Relaxed structures from a DFT study of interstitial H near the interface of GeO2 on Ge(001)

They can include metastable forms and reference structures, such as a clean host or a free molecule. Learned potentials proposed many of the starting structures, and made any amorphous part.

A periodic cell (Ge124H7O63, charge -1), relaxed in r2SCAN:
194
Lattice="11.3532 0 0 0 11.3532 0 0.4811 -0.3806 28.5721" pbc="T T T"
O 5.008 4.821 0.099
H 4.347 9.273 0.06
O 5.785 0.566 0.583
O 3.162 2.822 0.796
O 8.572 8.222 0.775
H 11.133 5.426 1.013
Ge 7.21 1.363 1.316
Ge 2.028 7.436 1.294
Ge 9.755 9.465 1.308
Ge 1.973 1.65 1.435
Ge 4.277 4.019 1.504
Ge 10.18 4.355 1.539
Ge 3.863 9.166 1.489
Ge 7.45 7.108 1.66
Ge 8.602 11.181 2.649
Ge 2.942 5.623 2.743
Ge 0.187 8.395 2.658
Ge 3.054 11.181 2.703
Ge 0.188 2.746 2.755
Ge 5.909 2.784 2.828
Ge 5.733 8.349 2.86
Ge 8.737 5.593 3.03
Ge 10.079 1.255 4.08
Ge 1.519 9.887 4.139
Ge 4.491 1.249 4.164
Ge 1.552 4.194 4.2
Ge 7.187 9.852 4.175
Ge 7.251 4.163 4.316
Ge 4.394 6.895 4.273
Ge 10.214 7.041 4.272
Ge 3.025 2.722 5.539
Ge 8.716 2.683 5.579
Ge 2.958 8.425 5.555
Ge 8.675 8.451 5.58
Ge 0.113 11.253 5.596
Ge 5.804 5.533 5.72
Ge 0.205 5.587 5.693
Ge 5.863 11.252 5.666
Ge 1.572 1.328 6.977
Ge 7.313 1.311 7.049
Ge 10.092 4.133 7.02
Ge 7.267 7.016 7.019
Ge 4.402 9.803 7.003
Ge 4.393 4.09 7.086
Ge 1.618 7.026 7.064
Ge 10.068 9.84 7.054
Ge 0.149 2.719 8.434
Ge 8.665 5.569 8.42
Ge 2.971 11.22 8.388
Ge 8.681 -0.105 8.502
Ge 5.865 2.688 8.459
Ge 2.996 5.574 8.479
Ge 0.147 8.407 8.452
Ge 5.834 8.407 8.451
Ge 4.437 1.211 9.805
Ge 1.497 4.185 9.849
Ge 10.137 1.294 9.906
Ge 7.259 4.168 9.855
Ge 4.451 6.975 9.897
Ge 10.062 6.985 9.866
Ge 1.57 9.835 9.854
Ge 7.243 9.818 9.903
H 4.253 3.984 9.982
Ge 3.339 3.043 10.974
Ge 8.711 2.783 11.249
Ge 0.265 -0.071 11.328
Ge 5.881 5.571 11.331
Ge 11.458 5.571 11.294
Ge 3.023 8.438 11.263
Ge 8.688 8.417 11.306
Ge 5.778 11.2 11.305
Ge 1.818 1.393 12.597
Ge 7.2 1.39 12.576
Ge 1.594 6.997 12.637
Ge 7.269 6.992 12.735
Ge 10.167 9.838 12.672
Ge 10.108 4.138 12.767
Ge 4.476 4.193 12.812
Ge 4.373 9.823 12.803
Ge 8.642 -0.03 13.887
Ge 0.269 2.641 14.029
Ge 2.963 5.604 14.116
Ge 0.245 8.388 14.125
Ge 5.863 2.702 14.181
Ge 8.688 5.597 14.169
Ge 5.795 8.363 14.163
Ge 2.958 -0.097 14.256
Ge 7.331 9.863 15.316
Ge 10.1 1.252 15.358
Ge 1.619 4.092 15.486
Ge 7.28 4.155 15.585
Ge 4.282 7.016 15.639
Ge 10.199 6.956 15.561
Ge 4.518 1.23 15.662
Ge 1.58 9.765 15.735
Ge 9.182 8.935 16.568
Ge 10.905 10.756 16.714
Ge 8.984 2.877 16.791
Ge 3.341 3.022 16.91
Ge 11.371 5.255 16.891
Ge 5.645 5.442 16.891
Ge 6.046 11.119 16.911
Ge 2.956 8.387 17.301
O 10.114 4.098 17.365
O 4.494 4.238 17.538
H 6.924 0.61 17.833
H 0.62 5.648 18.221
O 6.39 6.412 18.196
O 8.421 8.8 18.184
O 10.81 0.149 18.345
O 8.494 2.144 18.343
O 2.521 2.464 18.39
Ge 4.719 9.708 18.385
O 2.135 7.423 18.638
O 3.97 11.074 19.247
O 10.701 7.483 19.376
O 6.735 3.875 19.56
Ge 9.211 8.385 19.68
O 5.522 8.736 19.654
O 1.118 9.74 19.711
Ge 8.254 3.01 19.827
Ge 6.37 7.211 19.754
Ge 0.982 8.001 19.829
Ge 11.077 10.787 19.903
Ge 2.612 2.955 20.058
O 9.617 4.023 20.213
O 3.843 4.165 20.313
O 1.122 3.751 20.472
O 7.971 7.455 20.466
O 9.72 9.843 20.52
Ge 5.511 4.399 20.718
Ge 3.976 0.219 20.903
O 5.659 6.123 20.95
O 11.491 0.735 20.958
O 2.871 1.553 21.067
O 8.047 1.9 21.163
Ge 10.961 3.893 21.317
O 5.603 0.682 21.352
O 1.268 7.593 21.509
O 3.503 10.22 21.893
Ge 6.578 1.907 22.114
O 10.906 5.422 22.114
O 5.886 3.517 22.188
Ge 11.232 1.088 22.646
O 10.692 2.743 22.599
O 5.696 8.41 22.585
Ge 0.441 6.731 22.798
O 10.05 -0.019 23.24
Ge 4.427 9.495 23.176
O 3.399 2.827 23.597
O 10.461 7.564 23.625
O 1.281 0.964 23.689
O 6.991 1.521 23.749
O 7.718 6.423 23.715
Ge 6.127 7.177 23.782
O 1.715 6.249 23.904
H 3.916 3.54 23.99
O 4.684 6.141 23.973
O 3.234 8.625 24.11
O 5.027 10.822 24.149
Ge 2.1 2.223 24.588
Ge 9.253 6.729 24.616
Ge 3.197 6.938 24.562
O 7.926 10.348 24.629
Ge 6.564 0.095 24.651
Ge 9.526 -0.283 24.894
O 0.994 3.537 24.886
O 10.051 5.248 25.11
O 6.042 8.239 25.187
O 10.486 9.781 25.55
H 9.507 0.972 25.74
O 2.812 1.506 26.014
Ge 11.247 4.308 25.985
O 8.75 7.635 26.041
O 6.418 0.674 26.296
O 3.101 6.712 26.294
Ge 7.105 8.013 26.542
O 1.705 10.179 26.469
O 10.386 3.006 26.795
O 0.46 7.72 26.888
Ge 11.529 9.438 26.882
Ge 2.658 0.142 27.078
O 0.874 5.102 27.207
O 6.402 6.601 27.281
Ge 1.743 6.631 27.434
O 6.923 9.458 27.511
O 4.199 10.755 27.457
O 8.124 4.349 27.649
Ge 5.938 10.932 27.561
Ge 9.359 3.222 28.217
Ge 6.953 5.405 28.445
O 10.808 9.908 28.409
O 1.777 0.644 28.501
O 8.601 1.649 28.512

A periodic cell (Ge124H7O63, net moment 1 μB), relaxed in r2SCAN:
194
Lattice="11.3532 0 0 0 11.3532 0 0.4811 -0.3806 28.5721" pbc="T T T"
O 5.008 4.815 0.095
H 4.349 9.262 0.051
O 5.788 0.556 0.586
O 3.16 2.818 0.798
O 8.572 8.218 0.774
H 11.139 5.42 1.01
Ge 7.21 1.359 1.306
Ge 2.026 7.427 1.279
Ge 9.755 9.462 1.296
Ge 1.971 1.644 1.426
Ge 4.277 4.015 1.496
Ge 10.178 4.35 1.523
Ge 3.862 9.156 1.478
Ge 7.45 7.099 1.647
Ge 0.189 8.389 2.649
Ge 8.605 11.179 2.644
Ge 0.184 2.743 2.746
Ge 2.941 5.622 2.737
Ge 3.056 11.173 2.693
Ge 5.91 2.779 2.823
Ge 5.734 8.343 2.85
Ge 8.739 5.585 3.02
Ge 10.079 1.253 4.072
Ge 1.517 9.882 4.128
Ge 4.49 1.245 4.152
Ge 1.55 4.19 4.187
Ge 7.185 9.849 4.161
Ge 7.251 4.161 4.305
Ge 4.395 6.892 4.263
Ge 10.213 7.037 4.258
Ge 3.024 2.72 5.534
Ge 8.713 2.68 5.577
Ge 2.956 8.421 5.55
Ge 8.674 8.447 5.573
Ge 0.114 11.251 5.59
Ge 5.804 5.532 5.714
Ge 0.205 5.586 5.687
Ge 5.861 11.247 5.66
Ge 1.572 1.326 6.968
Ge 7.31 1.304 7.04
Ge 10.092 4.131 7.009
Ge 7.266 7.013 7.01
Ge 4.401 9.798 6.993
Ge 10.067 9.838 7.042
Ge 4.395 4.087 7.075
Ge 1.619 7.02 7.056
Ge 0.148 2.717 8.431
Ge 8.666 5.568 8.42
Ge 2.97 11.217 8.388
Ge 8.683 -0.11 8.502
Ge 5.862 2.685 8.459
Ge 2.998 5.568 8.482
Ge 0.146 8.406 8.45
Ge 5.833 8.406 8.45
Ge 4.433 1.208 9.801
Ge 1.491 4.185 9.844
Ge 7.255 4.169 9.847
Ge 1.566 9.835 9.846
Ge 10.134 1.296 9.898
Ge 4.448 6.978 9.892
Ge 10.059 6.99 9.86
Ge 7.24 9.819 9.898
H 4.256 3.973 9.986
Ge 3.33 3.045 10.981
Ge 5.777 -0.15 11.31
Ge 0.261 -0.068 11.334
Ge 8.707 2.784 11.253
Ge 5.881 5.576 11.338
Ge 11.459 5.578 11.296
Ge 3.021 8.441 11.271
Ge 8.687 8.419 11.312
Ge 1.816 1.388 12.598
Ge 7.202 1.388 12.577
Ge 1.596 6.998 12.639
Ge 7.268 6.998 12.736
Ge 10.171 9.834 12.673
Ge 10.108 4.144 12.758
Ge 4.476 4.197 12.811
Ge 4.371 9.828 12.803
Ge 8.644 -0.029 13.898
Ge 0.272 2.656 14.041
Ge 2.968 5.609 14.131
Ge 0.247 8.386 14.135
Ge 5.863 2.701 14.189
Ge 8.689 5.598 14.18
Ge 5.795 8.369 14.174
Ge 2.952 -0.094 14.273
Ge 7.326 9.87 15.325
Ge 10.104 1.258 15.357
Ge 1.618 4.103 15.494
Ge 7.276 4.16 15.583
Ge 4.28 7.03 15.645
Ge 10.194 6.963 15.567
Ge 4.517 1.234 15.668
Ge 1.577 9.765 15.741
Ge 9.177 8.943 16.582
Ge 10.902 10.767 16.726
Ge 8.979 2.88 16.802
Ge 6.043 -0.226 16.926
Ge 3.337 3.029 16.927
Ge 11.367 5.263 16.908
Ge 5.648 5.453 16.905
Ge 2.955 8.395 17.32
O 10.111 4.102 17.358
O 4.492 4.249 17.536
H 6.93 0.621 17.835
H 0.616 5.644 18.24
O 6.389 6.428 18.201
O 8.419 8.805 18.193
O 8.486 2.148 18.346
O 10.813 0.159 18.352
O 2.519 2.47 18.4
Ge 4.718 9.717 18.405
O 2.128 7.422 18.636
O 3.97 11.086 19.254
O 10.7 7.488 19.369
O 6.745 3.889 19.565
Ge 9.213 8.388 19.69
O 5.526 8.742 19.663
O 1.118 9.742 19.696
Ge 8.258 3.014 19.837
Ge 6.371 7.216 19.769
Ge 0.978 8.004 19.835
Ge 11.082 10.792 19.912
Ge 2.614 2.96 20.072
O 9.633 4.015 20.2
O 3.856 4.162 20.307
O 1.13 3.768 20.478
O 7.975 7.455 20.473
O 9.723 9.847 20.524
Ge 5.518 4.4 20.728
Ge 3.977 0.226 20.916
O 11.494 0.741 20.961
O 5.655 6.127 20.955
O 2.865 1.555 21.075
O 8.052 1.902 21.168
O 5.606 0.694 21.348
Ge 10.966 3.899 21.321
O 1.265 7.602 21.512
O 3.506 10.219 21.893
Ge 6.583 1.909 22.122
O 10.899 5.434 22.104
O 5.895 3.521 22.195
O 10.698 2.751 22.603
O 5.696 8.408 22.584
Ge 11.233 1.093 22.652
Ge 0.438 6.734 22.801
O 10.046 -0.012 23.239
Ge 4.428 9.493 23.178
O 3.409 2.821 23.599
O 10.459 7.567 23.628
O 1.282 0.963 23.691
O 7.717 6.422 23.716
O 6.995 1.52 23.756
Ge 6.127 7.176 23.782
O 1.712 6.247 23.903
H 3.929 3.529 23.998
O 4.684 6.139 23.973
O 3.232 8.623 24.109
O 5.027 10.823 24.147
Ge 2.107 2.219 24.587
Ge 9.252 6.727 24.616
Ge 3.197 6.936 24.558
O 7.927 10.345 24.631
Ge 6.564 0.091 24.653
Ge 9.527 -0.284 24.893
O 1.005 3.538 24.883
O 10.055 5.245 25.105
O 6.04 8.24 25.186
O 10.49 9.778 25.544
H 9.509 0.967 25.746
O 2.814 1.5 26.015
Ge 11.249 4.304 25.976
O 8.75 7.629 26.045
O 6.418 0.668 26.299
O 3.097 6.711 26.292
Ge 7.104 8.011 26.539
O 1.712 10.163 26.475
O 10.389 2.999 26.785
O 11.801 7.715 26.902
Ge 11.528 9.435 26.877
Ge 2.659 0.135 27.074
O 0.869 5.095 27.208
O 6.395 6.599 27.277
Ge 1.737 6.624 27.423
O 6.92 9.449 27.518
O 4.198 10.755 27.474
O 8.122 4.342 27.637
Ge 5.938 10.925 27.56
Ge 9.358 3.216 28.2
Ge 6.952 5.399 28.429
O 10.804 9.91 28.404
O 1.774 0.638 28.498
O 8.602 1.643 28.506

A periodic cell (Ge124H7O63, charge -1), relaxed in r2SCAN:
194
Lattice="11.3532 0 0 0 11.3532 0 0.4811 -0.3806 28.5721" pbc="T T T"
O 5.009 4.828 0.104
H 4.354 9.278 0.05
O 5.791 0.571 0.579
O 3.164 2.826 0.817
O 8.583 8.226 0.782
H 11.137 5.416 1.004
Ge 7.219 1.37 1.306
Ge 2.037 7.438 1.286
Ge 9.766 9.47 1.315
Ge 1.974 1.649 1.445
Ge 4.283 4.027 1.513
Ge 10.178 4.348 1.524
Ge 3.87 9.169 1.479
Ge 7.457 7.112 1.661
Ge 8.608 11.191 2.646
Ge 2.946 5.633 2.748
Ge 0.2 8.393 2.658
Ge 3.061 11.176 2.703
Ge 0.177 2.745 2.753
Ge 5.924 2.789 2.826
Ge 5.737 8.357 2.855
Ge 8.744 5.586 3.022
Ge 10.077 1.257 4.093
Ge 1.532 9.877 4.149
Ge 4.499 1.255 4.152
Ge 1.543 4.198 4.185
Ge 7.192 9.862 4.167
Ge 7.261 4.168 4.322
Ge 4.401 6.909 4.277
Ge 10.222 7.032 4.26
Ge 3.017 2.725 5.507
Ge 8.684 8.449 5.549
Ge 8.712 2.685 5.603
Ge 2.968 8.422 5.588
Ge 0.116 11.242 5.595
Ge 5.807 5.541 5.719
Ge 0.203 5.579 5.694
Ge 5.866 11.262 5.66
Ge 1.587 1.329 6.954
Ge 10.105 4.131 7.044
Ge 7.275 7.035 7.001
Ge 4.413 9.826 7.022
Ge 10.062 9.824 7.037
Ge 7.296 1.312 7.07
Ge 4.371 4.091 7.054
Ge 1.612 7.004 7.083
Ge 2.991 -0.086 8.404
Ge 0.223 2.735 8.433
Ge 8.679 5.609 8.408
Ge 8.697 -0.108 8.493
Ge 5.837 2.725 8.453
Ge 3.013 5.563 8.486
Ge 0.147 8.407 8.45
Ge 5.854 8.425 8.452
Ge 10.221 1.267 9.846
Ge 7.203 4.258 9.798
Ge 1.606 9.824 9.832
Ge 4.409 1.3 9.862
H 7.496 1.517 9.885
Ge 1.577 4.158 9.913
Ge 4.446 6.999 9.886
Ge 10.096 6.971 9.881
Ge 7.245 9.842 9.912
Ge 8.386 2.467 10.914
Ge 0.249 -0.137 11.291
Ge 5.751 -0.141 11.322
Ge 3.021 2.719 11.307
Ge 11.436 5.504 11.329
Ge 5.845 5.593 11.314
Ge 2.995 8.41 11.265
Ge 8.666 8.391 11.3
Ge 9.936 3.997 12.612
Ge 1.551 6.979 12.627
Ge 1.636 1.268 12.747
Ge 7.138 1.361 12.658
Ge 4.426 4.161 12.74
Ge 10.132 9.82 12.677
Ge 7.251 6.978 12.755
Ge 4.357 9.807 12.778
Ge 8.64 -0.026 13.91
Ge 11.54 2.725 14.038
Ge 2.954 5.603 14.083
Ge 8.717 5.567 14.121
Ge 11.573 8.38 14.125
Ge 5.837 2.746 14.194
Ge 5.782 8.37 14.162
Ge 2.995 -0.121 14.291
Ge 7.324 9.861 15.323
Ge 10.098 1.258 15.37
Ge 1.621 4.106 15.481
Ge 7.277 4.195 15.575
Ge 4.272 7.008 15.622
Ge 10.165 6.952 15.556
Ge 4.512 1.266 15.682
Ge 1.55 9.77 15.73
Ge 9.169 8.934 16.584
Ge 10.886 10.764 16.728
Ge 8.962 2.887 16.776
Ge 6.039 -0.221 16.908
Ge 3.325 3.047 16.93
Ge 11.359 5.265 16.879
Ge 5.64 5.454 16.896
O 10.117 4.088 17.344
Ge 2.954 8.394 17.278
O 4.498 4.247 17.554
H 6.915 0.615 17.838
H 0.598 5.644 18.217
O 6.376 6.44 18.196
O 8.404 8.829 18.202
O 8.475 2.155 18.33
O 10.808 0.158 18.36
O 2.502 2.492 18.408
Ge 4.709 9.719 18.38
O 2.111 7.436 18.602
O 3.955 11.082 19.243
O 10.685 7.498 19.365
O 6.745 3.902 19.563
Ge 9.201 8.402 19.69
O 5.505 8.75 19.657
O 1.116 9.744 19.715
Ge 8.255 3.018 19.819
Ge 6.36 7.228 19.758
Ge 0.97 8.005 19.812
Ge 11.078 10.794 19.916
Ge 2.611 2.97 20.078
O 9.633 4.013 20.197
O 3.85 4.174 20.321
O 1.135 3.776 20.519
O 7.961 7.471 20.474
O 9.721 9.851 20.538
Ge 5.517 4.412 20.723
Ge 3.973 0.226 20.9
O 11.497 0.742 20.968
O 5.654 6.138 20.955
O 2.871 1.561 21.075
O 8.047 1.904 21.151
O 5.603 0.691 21.338
Ge 10.954 3.898 21.328
O 1.265 7.576 21.485
O 3.501 10.228 21.891
Ge 6.58 1.911 22.106
O 10.878 5.429 22.122
O 5.895 3.524 22.188
O 10.678 2.747 22.607
O 5.695 8.421 22.581
Ge 11.233 1.096 22.655
Ge 0.433 6.735 22.787
O 10.056 -0.018 23.247
Ge 4.425 9.502 23.174
O 3.409 2.834 23.602
O 10.459 7.578 23.618
O 1.284 0.977 23.695
O 6.995 1.52 23.74
O 7.716 6.431 23.706
Ge 6.125 7.183 23.774
O 1.71 6.256 23.891
H 3.922 3.552 23.992
O 4.681 6.147 23.96
O 3.23 8.63 24.104
O 5.025 10.829 24.146
Ge 6.564 0.098 24.646
Ge 2.104 2.236 24.59
Ge 9.251 6.739 24.606
Ge 3.193 6.941 24.55
O 7.925 10.349 24.625
Ge 9.524 -0.281 24.899
O 1.001 3.554 24.878
O 10.052 5.26 25.101
O 6.035 8.238 25.183
O 10.48 9.783 25.561
H 9.499 0.974 25.745
O 2.811 1.524 26.021
Ge 11.246 4.319 25.975
O 8.746 7.638 26.035
O 6.42 0.68 26.291
O 3.099 6.708 26.282
Ge 7.101 8.016 26.538
O 1.704 10.197 26.465
O 10.383 3.013 26.777
O 0.469 7.73 26.886
Ge 11.535 9.447 26.886
Ge 2.66 0.156 27.08
O 0.868 5.11 27.203
O 6.399 6.609 27.286
Ge 1.747 6.634 27.428
O 6.924 9.464 27.503
O 4.201 10.767 27.456
O 8.12 4.355 27.64
Ge 5.941 10.939 27.557
Ge 9.357 3.226 28.201
Ge 6.955 5.41 28.445
O 10.821 9.913 28.416
O 1.781 0.653 28.506
O 8.599 1.651 28.493

A periodic cell (Ge124H7O63, charge -1), relaxed in r2SCAN:
194
Lattice="11.3532 0 0 0 11.3532 0 0.4811 -0.3806 28.5721" pbc="T T T"
O 5.008 4.824 0.095
H 4.343 9.289 0.057
O 5.786 0.573 0.576
O 3.158 2.829 0.813
O 8.57 8.231 0.778
H 11.139 5.423 1.007
Ge 7.21 1.372 1.31
Ge 2.028 7.442 1.288
Ge 9.756 9.473 1.31
Ge 1.97 1.653 1.445
Ge 4.279 4.03 1.507
Ge 10.179 4.358 1.533
Ge 3.861 9.175 1.486
Ge 7.449 7.114 1.661
Ge 8.601 11.192 2.645
Ge 2.946 5.637 2.743
Ge 0.188 8.399 2.658
Ge 3.052 11.184 2.712
Ge 0.179 2.751 2.758
Ge 5.913 2.792 2.826
Ge 5.728 8.354 2.856
Ge 8.742 5.599 3.026
Ge 10.069 1.262 4.09
Ge 4.491 1.264 4.162
Ge 1.554 4.202 4.188
Ge 1.521 9.88 4.151
Ge 7.183 9.86 4.163
Ge 7.256 4.172 4.315
Ge 4.392 6.911 4.282
Ge 10.213 7.048 4.273
Ge 3.021 2.736 5.536
Ge 8.706 2.692 5.599
Ge 2.955 8.426 5.59
Ge 8.667 8.461 5.57
Ge 0.111 11.256 5.594
Ge 5.812 5.546 5.716
Ge 0.213 5.589 5.684
Ge 5.849 11.248 5.654
Ge 1.569 1.341 6.968
Ge 7.285 1.299 7.047
Ge 10.112 4.141 7.02
Ge 7.247 7.051 7.017
Ge 4.405 9.819 7.026
Ge 10.059 9.847 7.045
Ge 4.373 4.126 7.075
Ge 1.615 6.999 7.091
Ge 2.975 -0.088 8.395
Ge 0.179 2.732 8.445
Ge 5.833 2.704 8.427
Ge 8.676 5.599 8.375
Ge 11.494 8.412 8.448
Ge 8.681 -0.096 8.499
Ge 3.061 5.627 8.532
Ge 5.776 8.375 8.48
Ge 4.396 1.3 9.848
Ge 7.31 4.13 9.753
Ge 1.595 9.828 9.832
Ge 10.145 1.305 9.9
Ge 1.586 4.161 9.869
Ge 10.07 6.977 9.862
Ge 7.219 9.824 9.865
Ge 4.596 6.861 10.053
Ge 8.709 2.782 11.238
Ge 3.053 8.407 11.198
Ge 0.212 -0.141 11.27
Ge 5.777 -0.121 11.281
Ge 2.998 2.72 11.289
Ge 11.497 5.565 11.281
Ge 8.659 8.416 11.281
Ge 6.204 5.201 11.624
H 7.19 4.232 12.519
Ge 7.19 1.403 12.573
Ge 1.589 7.036 12.615
Ge 1.622 1.257 12.715
Ge 10.088 4.176 12.743
Ge 4.349 9.837 12.747
Ge 10.13 9.813 12.679
Ge 4.363 4.112 12.783
Ge 7.278 7.042 12.776
Ge 8.624 -0.029 13.873
Ge 11.566 2.696 14.067
Ge 2.936 5.621 14.079
Ge 5.762 8.404 14.142
Ge 11.581 8.383 14.126
Ge 5.829 2.697 14.174
Ge 8.706 5.638 14.196
Ge 2.994 -0.109 14.275
Ge 7.322 9.867 15.311
Ge 10.064 1.254 15.357
Ge 1.625 4.116 15.491
Ge 7.26 4.171 15.558
Ge 4.276 7.014 15.608
Ge 10.217 6.961 15.607
Ge 4.527 1.24 15.684
Ge 1.554 9.78 15.714
Ge 9.175 8.946 16.572
Ge 10.889 10.774 16.715
Ge 8.948 2.889 16.772
Ge 3.332 3.026 16.916
Ge 11.377 5.252 16.928
Ge 5.638 5.45 16.883
Ge 6.04 11.111 16.922
O 10.101 4.092 17.334
Ge 2.949 8.394 17.265
O 4.478 4.254 17.532
H 6.907 0.604 17.851
O 6.37 6.429 18.191
O 8.4 8.839 18.184
O 10.811 0.166 18.347
O 8.474 2.145 18.325
H 0.614 5.567 18.284
O 2.496 2.488 18.393
Ge 4.703 9.703 18.382
O 2.093 7.43 18.577
O 3.949 11.07 19.239
O 10.674 7.496 19.349
O 6.743 3.889 19.555
Ge 9.194 8.405 19.673
O 5.488 8.731 19.662
O 1.11 9.739 19.697
Ge 8.254 3.008 19.813
Ge 6.354 7.216 19.754
Ge 0.961 8 19.795
Ge 11.077 10.794 19.902
Ge 2.61 2.964 20.064
O 9.633 4.004 20.187
O 3.851 4.167 20.303
O 1.135 3.769 20.509
O 7.957 7.471 20.459
O 9.717 9.854 20.521
Ge 5.516 4.4 20.716
Ge 3.972 0.218 20.895
O 11.5 0.736 20.96
O 5.659 6.124 20.954
O 2.875 1.558 21.064
O 8.047 1.896 21.147
O 5.604 0.678 21.33
Ge 10.954 3.892 21.32
O 1.255 7.571 21.468
O 3.497 10.225 21.89
Ge 6.579 1.899 22.099
O 10.876 5.423 22.112
O 5.888 3.509 22.18
Ge 11.231 1.09 22.647
O 10.676 2.741 22.598
O 5.691 8.415 22.579
Ge 0.429 6.731 22.776
O 10.051 -0.021 23.238
Ge 4.421 9.498 23.172
O 3.398 2.834 23.599
O 10.457 7.572 23.61
O 1.28 0.973 23.689
O 6.994 1.513 23.734
O 7.714 6.429 23.704
Ge 6.122 7.18 23.774
O 1.71 6.252 23.876
H 3.919 3.543 23.995
O 4.678 6.144 23.96
O 3.226 8.626 24.101
O 5.023 10.825 24.142
Ge 3.189 6.937 24.546
Ge 6.562 0.092 24.644
Ge 2.096 2.233 24.589
Ge 9.249 6.737 24.603
O 7.924 10.345 24.621
Ge 9.523 -0.284 24.891
O 0.989 3.548 24.876
O 10.047 5.256 25.1
O 6.034 8.238 25.181
O 10.484 9.783 25.55
H 9.499 0.973 25.736
O 2.803 1.521 26.019
Ge 11.24 4.316 25.977
O 8.745 7.641 26.03
O 6.42 0.677 26.287
O 3.091 6.703 26.277
Ge 7.101 8.016 26.536
O 1.702 10.192 26.468
O 10.38 3.012 26.784
O 0.462 7.728 26.882
Ge 11.53 9.445 26.882
Ge 2.656 0.154 27.081
O 0.864 5.108 27.202
O 6.4 6.607 27.28
Ge 1.741 6.634 27.427
O 4.199 10.767 27.449
O 6.92 9.463 27.502
O 8.123 4.359 27.644
Ge 5.938 10.938 27.555
Ge 9.357 3.229 28.21
Ge 6.952 5.41 28.444
O 10.809 9.914 28.408
O 1.778 0.651 28.507
O 8.597 1.656 28.502
